Relaxed structures from a DFT study of MeSO3H adsorbed on TiN(111), with a full layer of NH in the places of the next N

They can include metastable forms and reference structures, such as a clean host or a free molecule. Learned potentials proposed many of the starting structures, and made any amorphous part.

A slab (CH16N48O15STi48), relaxed in rev-vdW-DF2 with the first 48 atoms held:
129
Lattice="10.362 0 0 -5.181 8.9737 0 0 0 31.0434" pbc="T T F"
O 1.727 0 5.007
O 6.908 0 5.007
O -0.863 1.496 5.007
O 4.317 1.496 5.007
O 1.727 2.991 5.007
O 6.908 2.991 5.007
O -0.863 4.487 5.007
O 4.317 4.487 5.007
O -3.454 5.982 5.007
O 1.727 5.982 5.007
O -0.863 7.479 5.007
O 4.317 7.479 5.007
Ti 3.454 0 5.958
Ti 8.635 0 5.958
Ti 0.863 1.496 5.958
Ti 6.045 1.496 5.958
Ti -1.727 2.991 5.958
Ti 3.454 2.991 5.958
Ti 0.863 4.487 5.958
Ti 6.045 4.487 5.958
Ti -1.727 5.982 5.958
Ti 3.454 5.982 5.958
Ti -4.317 7.479 5.958
Ti 0.863 7.479 5.958
N 0 0 7.18
N 5.181 0 7.18
N 2.591 1.496 7.18
N 7.772 1.496 7.18
N 0 2.991 7.18
N 5.181 2.991 7.18
N -2.591 4.487 7.18
N 2.591 4.487 7.18
N 0 5.982 7.18
N 5.181 5.982 7.18
N -2.591 7.479 7.18
N 2.591 7.479 7.18
Ti 1.727 0 8.401
Ti 6.908 0 8.401
Ti -0.863 1.496 8.401
Ti 4.317 1.496 8.401
Ti 1.727 2.991 8.401
Ti 6.908 2.991 8.401
Ti -0.863 4.487 8.401
Ti 4.317 4.487 8.401
Ti -3.454 5.982 8.401
Ti 1.727 5.982 8.401
Ti -0.863 7.479 8.401
Ti 4.317 7.479 8.401
N 3.453 -0.001 9.625
N 8.635 -0.001 9.621
N 0.865 1.496 9.622
N 6.043 1.496 9.622
N -1.727 2.993 9.621
N 3.455 2.993 9.625
N 0.866 4.488 9.624
N 6.044 4.488 9.625
N -1.727 5.984 9.625
N 3.455 5.983 9.626
N -4.318 7.479 9.626
N 0.864 7.477 9.625
Ti -0.003 0.009 10.849
Ti 5.182 0.002 10.847
Ti 2.59 1.496 10.849
Ti 7.77 1.494 10.839
Ti 0.003 2.994 10.843
Ti -2.589 4.491 10.85
Ti 2.591 7.482 10.849
Ti 5.181 2.99 10.852
Ti 2.593 4.488 10.855
Ti 0.003 5.982 10.852
Ti 5.185 5.98 10.86
Ti -2.588 7.476 10.858
N 1.728 0.003 12.065
N 6.909 0 12.065
N -0.864 1.5 12.061
N 4.318 1.497 12.066
N 1.729 2.992 12.069
N 6.905 2.994 12.057
N -0.862 4.493 12.063
N 4.32 4.485 12.075
N -3.449 5.977 12.079
N 1.726 5.984 12.069
N -0.865 7.472 12.071
N 4.316 7.481 12.066
Ti -1.717 2.979 13.248
Ti 3.462 0.01 13.294
Ti 8.637 0.004 13.303
Ti 0.873 1.502 13.302
Ti 6.057 1.494 13.288
Ti 3.467 3 13.313
Ti 0.858 4.484 13.302
Ti 6.038 4.494 13.315
Ti -1.732 5.98 13.328
Ti 3.448 5.991 13.303
Ti -4.315 7.492 13.292
Ti 0.858 7.475 13.302
N 0.002 0.003 14.381
N 5.184 0.003 14.377
N 2.594 1.497 14.383
N 7.775 1.506 14.374
N -0.008 2.991 14.376
N 5.19 2.988 14.387
N 2.588 4.489 14.382
N 7.754 4.503 14.434
N 0 5.98 14.389
N 5.171 5.994 14.372
N -2.589 7.492 14.374
N 2.591 7.481 14.383
H 7.948 3.895 15.246
H -0.004 0.006 15.405
H 5.189 0.002 15.401
H 2.588 1.482 15.407
H 7.766 1.525 15.399
H 5.286 2.886 15.401
H -0.044 2.967 15.399
H 2.544 4.485 15.405
H -0.022 5.962 15.413
H 5.176 6.073 15.391
H -2.584 7.545 15.396
H 2.571 7.494 15.407
H -3.023 5.393 15.785
O -3.178 5.772 16.745
H 4.734 4.373 16.954
O 7.371 3.344 17.196
S 6.95 4.604 17.792
C 5.171 4.579 17.94
H 4.845 5.553 18.321
H 4.917 3.785 18.653
O -2.856 5.024 19.05

A slab (CH16N48O15STi48), relaxed in vdW-DF2 with the first 48 atoms held:
129
Lattice="10.6041 0 0 -5.3021 9.1834 0 0 0 31.7688" pbc="T T F"
O 1.768 0 5.124
O 7.069 0 5.124
O -0.883 1.531 5.124
O 4.418 1.531 5.124
O 1.768 3.061 5.124
O 7.069 3.061 5.124
O -0.883 4.592 5.124
O 4.418 4.592 5.124
O -3.535 6.122 5.124
O 1.768 6.122 5.124
O -0.883 7.653 5.124
O 4.418 7.653 5.124
Ti 3.534 0 6.098
Ti 8.837 0 6.098
Ti 0.883 1.531 6.098
Ti 6.186 1.531 6.098
Ti -1.768 3.061 6.098
Ti 3.534 3.061 6.098
Ti 0.883 4.592 6.098
Ti 6.186 4.592 6.098
Ti -1.768 6.122 6.098
Ti 3.534 6.122 6.098
Ti -4.418 7.653 6.098
Ti 0.883 7.653 6.098
N 0 0 7.348
N 5.302 0 7.348
N 2.651 1.531 7.348
N 7.953 1.531 7.348
N 0 3.061 7.348
N 5.302 3.061 7.348
N -2.651 4.592 7.348
N 2.651 4.592 7.348
N 0 6.122 7.348
N 5.302 6.122 7.348
N -2.651 7.653 7.348
N 2.651 7.653 7.348
Ti 1.768 0 8.597
Ti 7.069 0 8.597
Ti -0.883 1.531 8.597
Ti 4.418 1.531 8.597
Ti 1.768 3.061 8.597
Ti 7.069 3.061 8.597
Ti -0.883 4.592 8.597
Ti 4.418 4.592 8.597
Ti -3.535 6.122 8.597
Ti 1.768 6.122 8.597
Ti -0.883 7.653 8.597
Ti 4.418 7.653 8.597
N 3.534 -0.001 9.848
N 8.837 -0.001 9.844
N 0.885 1.531 9.845
N 6.184 1.531 9.845
N -1.767 3.063 9.845
N 3.536 3.062 9.849
N 0.885 4.593 9.847
N 6.186 4.593 9.849
N -1.768 6.123 9.849
N 3.536 6.122 9.849
N 0.884 7.652 9.848
N -4.418 7.652 9.85
Ti -0.004 0.009 11.101
Ti 5.303 0.004 11.097
Ti 2.649 1.529 11.102
Ti 7.952 1.527 11.089
Ti 0.004 3.063 11.092
Ti 5.302 3.06 11.106
Ti -2.65 4.597 11.104
Ti 2.651 4.593 11.107
Ti 0.004 6.122 11.105
Ti 5.306 6.118 11.114
Ti -2.647 7.65 11.112
Ti 2.653 7.658 11.1
N 1.767 0.003 12.343
N 7.07 0 12.343
N -0.884 1.531 12.339
N 4.418 1.531 12.345
N 1.768 3.061 12.347
N 7.066 3.062 12.336
N -0.881 4.596 12.341
N 1.766 6.123 12.346
N -0.884 7.649 12.349
N 4.416 7.657 12.343
N 4.421 4.589 12.355
N -3.531 6.117 12.362
Ti 3.545 0.012 13.609
Ti 8.838 0.001 13.624
Ti 0.894 1.537 13.618
Ti 6.2 1.529 13.604
Ti -1.76 3.048 13.561
Ti 3.549 3.072 13.627
Ti 0.874 4.587 13.616
Ti 6.185 4.601 13.642
Ti -1.777 6.122 13.646
Ti 3.524 6.128 13.611
Ti 0.875 7.649 13.612
Ti -4.415 7.668 13.604
N 0.001 0.002 14.696
N 5.304 0.002 14.69
N 2.654 1.531 14.697
N 7.955 1.536 14.686
N -0.007 3.06 14.687
N 5.31 3.057 14.702
N 2.647 4.594 14.696
N 7.947 4.595 14.72
N -0.001 6.118 14.703
N 5.29 6.133 14.688
N -2.65 7.666 14.694
N 2.65 7.653 14.696
H 8.12 4.199 15.644
H -0.001 0.008 15.715
H 5.314 0.004 15.71
H 2.649 1.521 15.716
H 7.949 1.572 15.706
H -0.041 3.041 15.707
H 5.388 2.967 15.714
H 2.601 4.591 15.714
H -0.001 6.111 15.722
H 5.23 6.237 15.699
H -2.636 7.746 15.71
H 2.628 7.666 15.715
H 7.289 5.685 16.383
H 4.665 4.54 17.265
O -3.451 5.999 17.316
O 7.296 3.502 17.66
C 5.005 4.717 18.285
S 6.819 4.727 18.299
H 4.659 5.678 18.66
H 4.692 3.91 18.945
O 7.274 5.109 19.618

A slab (CH16N48O15STi48), relaxed in rev-vdW-DF2 with the first 48 atoms held:
129
Lattice="10.362 0 0 -5.181 8.9737 0 0 0 31.0434" pbc="T T F"
O 1.727 0 5.007
O 6.908 0 5.007
O -0.863 1.496 5.007
O 4.317 1.496 5.007
O 1.727 2.991 5.007
O 6.908 2.991 5.007
O -0.863 4.487 5.007
O 4.317 4.487 5.007
O -3.454 5.982 5.007
O 1.727 5.982 5.007
O -0.863 7.479 5.007
O 4.317 7.479 5.007
Ti 3.454 0 5.958
Ti 8.635 0 5.958
Ti 0.863 1.496 5.958
Ti 6.045 1.496 5.958
Ti -1.727 2.991 5.958
Ti 3.454 2.991 5.958
Ti 0.863 4.487 5.958
Ti 6.045 4.487 5.958
Ti -1.727 5.982 5.958
Ti 3.454 5.982 5.958
Ti -4.317 7.479 5.958
Ti 0.863 7.479 5.958
N 0 0 7.18
N 5.181 0 7.18
N 2.591 1.496 7.18
N 7.772 1.496 7.18
N 0 2.991 7.18
N 5.181 2.991 7.18
N -2.591 4.487 7.18
N 2.591 4.487 7.18
N 0 5.982 7.18
N 5.181 5.982 7.18
N -2.591 7.479 7.18
N 2.591 7.479 7.18
Ti 1.727 0 8.401
Ti 6.908 0 8.401
Ti -0.863 1.496 8.401
Ti 4.317 1.496 8.401
Ti 1.727 2.991 8.401
Ti 6.908 2.991 8.401
Ti -0.863 4.487 8.401
Ti 4.317 4.487 8.401
Ti -3.454 5.982 8.401
Ti 1.727 5.982 8.401
Ti -0.863 7.479 8.401
Ti 4.317 7.479 8.401
N 3.455 0.001 9.622
N 8.634 0.001 9.624
N 0.861 1.501 9.619
N 6.044 1.495 9.627
N 3.454 2.994 9.624
N 8.632 2.992 9.624
N 0.865 4.489 9.624
N 6.042 4.482 9.626
N -1.726 5.981 9.624
N 3.456 5.984 9.626
N -4.317 7.478 9.621
N 0.87 7.478 9.627
Ti 0.004 0.005 10.841
Ti 2.586 1.496 10.84
Ti 7.77 1.496 10.849
Ti -0.005 3.002 10.849
Ti 2.594 4.49 10.848
Ti -2.588 7.476 10.837
Ti -0.001 8.967 10.85
Ti 5.174 2.987 10.861
Ti 7.768 4.487 10.855
Ti 0.004 5.986 10.855
Ti 5.191 5.982 10.85
Ti 2.601 7.483 10.862
N 1.728 0.001 12.048
N 6.907 0.002 12.075
N 4.311 1.492 12.068
N 9.495 1.496 12.063
N 1.73 2.996 12.062
N 6.906 2.992 12.074
N -0.858 4.48 12.066
N 4.317 4.489 12.076
N -3.45 5.987 12.067
N 1.728 5.985 12.075
N -0.867 7.478 12.066
N 4.325 7.483 12.069
Ti 8.649 0.007 13.326
Ti 3.456 0.051 13.252
Ti 0.861 1.505 13.276
Ti 6.053 1.494 13.312
Ti -1.726 2.999 13.314
Ti 3.446 2.987 13.324
Ti 0.862 4.494 13.314
Ti 6.042 4.494 13.321
Ti -1.709 5.954 13.265
Ti 3.457 5.978 13.312
Ti 0.863 7.488 13.322
Ti 6.006 7.503 13.252
N 0.006 0.003 14.364
N 2.587 1.493 14.363
N 7.773 1.496 14.388
N 0.002 2.989 14.377
N 5.18 2.99 14.383
N -2.592 4.488 14.379
N 2.59 4.487 14.388
N 0 5.985 14.379
N 5.192 5.996 14.377
N 2.592 7.479 14.383
N -0.017 8.972 14.377
N -2.555 7.415 14.516
H -3.252 7.079 15.218
H -1.913 7.852 15.215
H 5.072 0.037 15.4
H 0.164 0.062 15.383
H 2.446 1.384 15.382
H 7.786 1.488 15.413
H 0.05 2.896 15.397
H 5.159 2.97 15.407
H -2.585 4.544 15.403
H 2.579 4.464 15.412
H -0.063 6.003 15.402
H 5.196 6.088 15.401
H 2.606 7.48 15.407
O 1.333 0.7 17.026
O -3.857 7.209 17.073
O -1.716 8.437 17.074
S -3.145 8.448 17.47
C -3.163 8.476 19.257
H 2.541 0.405 19.591
H -2.655 7.576 19.62
H -4.208 8.491 19.587

A slab (CH16N48O15STi48), relaxed in vdW-DF2 with the first 48 atoms held:
129
Lattice="10.6041 0 0 -5.3021 9.1834 0 0 0 31.7688" pbc="T T F"
O 1.768 0 5.124
O 7.069 0 5.124
O -0.883 1.531 5.124
O 4.418 1.531 5.124
O 1.768 3.061 5.124
O 7.069 3.061 5.124
O -0.883 4.592 5.124
O 4.418 4.592 5.124
O -3.535 6.122 5.124
O 1.768 6.122 5.124
O -0.883 7.653 5.124
O 4.418 7.653 5.124
Ti 3.534 0 6.098
Ti 8.837 0 6.098
Ti 0.883 1.531 6.098
Ti 6.186 1.531 6.098
Ti -1.768 3.061 6.098
Ti 3.534 3.061 6.098
Ti 0.883 4.592 6.098
Ti 6.186 4.592 6.098
Ti -1.768 6.122 6.098
Ti 3.534 6.122 6.098
Ti -4.418 7.653 6.098
Ti 0.883 7.653 6.098
N 0 0 7.348
N 5.302 0 7.348
N 2.651 1.531 7.348
N 7.953 1.531 7.348
N 0 3.061 7.348
N 5.302 3.061 7.348
N -2.651 4.592 7.348
N 2.651 4.592 7.348
N 0 6.122 7.348
N 5.302 6.122 7.348
N -2.651 7.653 7.348
N 2.651 7.653 7.348
Ti 1.768 0 8.597
Ti 7.069 0 8.597
Ti -0.883 1.531 8.597
Ti 4.418 1.531 8.597
Ti 1.768 3.061 8.597
Ti 7.069 3.061 8.597
Ti -0.883 4.592 8.597
Ti 4.418 4.592 8.597
Ti -3.535 6.122 8.597
Ti 1.768 6.122 8.597
Ti -0.883 7.653 8.597
Ti 4.418 7.653 8.597
N 3.535 0 9.846
N 8.836 0.001 9.847
N 0.88 1.538 9.842
N 6.185 1.53 9.849
N 3.534 3.064 9.848
N 8.835 3.062 9.848
N 0.885 4.595 9.85
N -1.766 6.12 9.849
N 3.537 6.122 9.85
N -4.418 7.652 9.845
N 0.89 7.651 9.848
N 6.183 4.585 9.851
Ti 0.009 0.007 11.095
Ti 2.637 1.533 11.092
Ti 7.947 1.532 11.094
Ti 5.293 3.049 11.118
Ti -0.006 3.074 11.105
Ti 2.657 4.595 11.101
Ti 7.951 4.59 11.109
Ti 0 6.13 11.113
Ti 5.311 6.12 11.101
Ti -2.649 7.647 11.087
Ti 2.663 7.656 11.113
Ti 0.004 9.171 11.097
N 1.767 0.001 12.332
N -0.886 1.533 12.337
N 4.411 1.524 12.343
N 1.77 3.062 12.347
N -0.88 4.589 12.349
N -3.529 6.129 12.348
N -0.887 7.65 12.348
N 4.424 7.657 12.343
N 7.066 0.003 12.35
N 7.068 3.062 12.353
N 4.418 4.594 12.355
N 1.768 6.124 12.353
Ti 3.556 0.064 13.527
Ti 8.849 0.011 13.621
Ti 0.889 1.539 13.624
Ti 6.203 1.533 13.633
Ti -1.77 3.071 13.629
Ti 3.527 3.065 13.647
Ti 0.883 4.598 13.627
Ti 6.179 4.605 13.636
Ti -1.742 6.097 13.592
Ti 3.539 6.122 13.632
Ti 0.887 7.664 13.642
Ti 6.139 7.685 13.567
N -0.001 0.008 14.662
N 5.284 0 14.688
N 2.65 1.527 14.677
N 7.956 1.531 14.701
N -0.001 3.058 14.693
N 5.3 3.059 14.697
N 2.652 4.594 14.703
N 7.95 4.591 14.692
N 0.008 6.123 14.694
N 5.306 6.135 14.687
N 2.655 7.658 14.694
N -2.647 7.558 14.867
H -2.133 8.169 15.52
H -3.236 7.107 15.583
H 5.222 0.04 15.707
H 0.034 0.056 15.692
H 2.652 1.381 15.693
H 7.993 1.508 15.72
H 0.02 2.981 15.711
H 5.293 3.052 15.717
H -2.651 4.624 15.712
H 2.645 4.582 15.722
H -0.044 6.134 15.713
H 5.334 6.231 15.706
H 2.69 7.676 15.713
O -2.441 9.163 17.382
O -3.997 7.217 17.459
O 0.406 0.355 17.575
S -3.751 8.633 17.884
C -3.614 8.595 19.695
H 1.866 0.427 20.04
H -2.783 7.945 19.958
H -4.549 8.208 20.095
